Relaxed structures: Fm-3m Cu(111) on P63/mmc Ru(10-10)

10 cells of Cu(111) on 5 of Ru(10-10), with [21-3] along [2-423]; the film is strained by +3.8% and +0.6% in the plane and −1.4% along its normal. The learned potential PET-MAD placed the film on the substrate, for up to three pairs of terminations. DFT then relaxed up to 6 Å on each side of the interface, with the rest of the substrate held and the rest of the film rigid, and the same atoms of each slab alone.

The interface (Cu60Ru50), relaxed in r2SCAN+rVV10:
110
Lattice="-5.3983 4.2669 0 -2.6992 -8.5338 0 0 0 35.84" pbc="T T F"
Ru -5.397 -5.338 6.96
Ru -2.698 -5.338 6.96
Ru -5.397 -1.071 6.96
Ru -2.698 -1.071 6.96
Ru -5.397 3.196 6.96
Ru -6.746 -3.204 7.621
Ru -4.047 -3.204 7.621
Ru -1.348 -3.204 7.621
Ru -4.047 1.063 7.621
Ru -1.348 1.063 7.621
Ru -4.05 -5.335 9.145
Ru -6.749 -1.068 9.145
Ru -4.05 -1.068 9.145
Ru -1.35 -1.068 9.145
Ru -4.05 3.199 9.145
Ru -2.699 -7.469 9.915
Ru -5.399 -3.202 9.915
Ru -2.699 -3.202 9.915
Ru -5.399 1.065 9.915
Ru -2.699 1.065 9.915
Ru -5.399 -5.334 11.499
Ru -2.7 -5.334 11.499
Ru -5.399 -1.067 11.499
Ru -2.7 -1.067 11.499
Ru -5.399 3.2 11.499
Ru -6.748 -3.202 12.263
Ru -4.05 -3.205 12.257
Ru -1.351 -3.201 12.254
Ru -4.049 1.07 12.256
Ru -1.35 1.067 12.262
Ru -4.051 -1.069 13.848
Ru -6.754 -5.325 13.859
Ru -4.043 -5.341 13.858
Ru -6.745 -1.072 13.854
Ru -1.351 -1.063 13.854
Ru -2.698 -7.467 14.61
Ru -5.392 -3.209 14.595
Ru -2.693 -3.207 14.569
Ru -5.402 1.072 14.567
Ru -2.708 1.077 14.588
Ru -5.397 -5.327 16.141
Ru -5.403 -1.062 16.102
Ru -2.699 -1.074 16.09
Ru -2.699 -5.339 16.185
Ru -5.396 3.205 16.189
Ru -1.351 -3.201 16.827
Ru -1.386 1.096 16.835
Ru -6.723 -3.227 16.854
Ru -3.989 -3.191 16.869
Ru -4.102 1.055 16.857
Cu -4.157 -5.531 18.572
Cu -6.537 -5.116 18.59
Cu -2.797 -1.484 18.669
Cu -5.231 -0.588 18.688
Cu -2.372 -3.94 18.944
Cu -7.291 -2.111 18.929
Cu -0.695 0.055 18.892
Cu -5.674 1.88 18.899
Cu -5.02 -3.117 19.032
Cu -3.026 1.031 19
Cu -5.06 -4.679 20.844
Cu -7.386 -3.773 20.819
Cu -3.743 -0.337 20.844
Cu -4.385 -7.16 20.886
Cu -2.691 -5.369 20.942
Cu -3.285 -2.825 20.878
Cu -5.694 -1.91 20.935
Cu -1.326 -1.201 20.862
Cu -6.182 0.547 20.873
Cu -4.23 2.219 20.854
Cu -3.018 -6.879 22.894
Cu -5.474 -6.029 22.881
Cu -3.624 -4.278 22.905
Cu -6.01 -3.455 22.874
Cu -1.732 -2.584 22.884
Cu -4.156 -1.715 22.902
Cu -6.591 -0.851 22.927
Cu -2.254 -0.026 22.873
Cu -4.687 0.828 22.876
Cu -5.216 3.379 22.86
Cu -4.012 -5.72 24.901
Cu -6.441 -4.866 24.901
Cu -2.123 -4.013 24.901
Cu -4.552 -3.16 24.901
Cu -6.981 -2.306 24.901
Cu -2.663 -1.453 24.901
Cu -5.092 -0.6 24.901
Cu -0.773 0.254 24.901
Cu -3.202 1.107 24.901
Cu -5.632 1.961 24.901
Cu -4.439 -7.153 26.905
Cu -2.549 -5.446 26.905
Cu -4.978 -4.592 26.905
Cu -7.408 -3.739 26.905
Cu -3.089 -2.886 26.905
Cu -5.518 -2.032 26.905
Cu -1.2 -1.179 26.905
Cu -3.629 -0.326 26.905
Cu -6.058 0.528 26.905
Cu -4.169 2.235 26.905
Cu -2.973 -6.872 28.897
Cu -5.402 -6.019 28.897
Cu -3.513 -4.312 28.897
Cu -5.942 -3.459 28.897
Cu -1.624 -2.605 28.897
Cu -4.053 -1.752 28.897
Cu -6.482 -0.899 28.897
Cu -2.163 -0.045 28.897
Cu -4.593 0.808 28.897
Cu -5.133 3.368 28.897

The strained slab of Fm-3m Cu(111) alone (Cu60), relaxed in r2SCAN+rVV10:
60
Lattice="-5.3983 4.2669 0 -2.6992 -8.5338 0 0 0 23.04" pbc="T T F"
Cu -4.128 -5.705 6.521
Cu -6.557 -4.851 6.521
Cu -2.241 -3.996 6.522
Cu -4.67 -3.143 6.522
Cu -7.098 -2.29 6.521
Cu -2.78 -1.436 6.523
Cu -5.21 -0.583 6.522
Cu -0.89 0.269 6.521
Cu -3.32 1.125 6.522
Cu -5.749 1.977 6.522
Cu -2.653 -5.424 8.514
Cu -5.082 -4.572 8.514
Cu -7.51 -3.718 8.515
Cu -3.194 -2.864 8.515
Cu -5.622 -2.01 8.515
Cu -1.302 -1.157 8.515
Cu -3.732 -0.303 8.515
Cu -6.163 0.55 8.515
Cu -1.842 1.402 8.515
Cu -4.271 2.255 8.514
Cu -3.061 -6.852 10.519
Cu -5.491 -5.999 10.519
Cu -3.602 -4.292 10.519
Cu -6.03 -3.438 10.519
Cu -1.713 -2.583 10.519
Cu -4.142 -1.73 10.519
Cu -6.571 -0.877 10.519
Cu -2.253 -0.024 10.519
Cu -4.683 0.83 10.519
Cu -5.221 3.39 10.519
Cu -4.012 -5.718 12.523
Cu -6.441 -4.864 12.523
Cu -2.122 -4.011 12.523
Cu -4.552 -3.158 12.523
Cu -6.981 -2.304 12.523
Cu -2.662 -1.451 12.523
Cu -5.092 -0.597 12.523
Cu -0.773 0.256 12.523
Cu -3.202 1.109 12.523
Cu -5.631 1.963 12.523
Cu -4.438 -7.15 14.527
Cu -2.549 -5.444 14.527
Cu -4.978 -4.59 14.527
Cu -7.407 -3.737 14.527
Cu -3.089 -2.883 14.527
Cu -5.518 -2.03 14.527
Cu -1.199 -1.177 14.527
Cu -3.629 -0.323 14.527
Cu -6.058 0.53 14.527
Cu -4.168 2.237 14.527
Cu -2.973 -6.87 16.519
Cu -5.402 -6.017 16.519
Cu -3.513 -4.31 16.519
Cu -5.942 -3.457 16.519
Cu -1.623 -2.603 16.519
Cu -4.053 -1.75 16.519
Cu -6.482 -0.896 16.519
Cu -2.163 -0.043 16.519
Cu -4.592 0.81 16.519
Cu -5.132 3.371 16.519
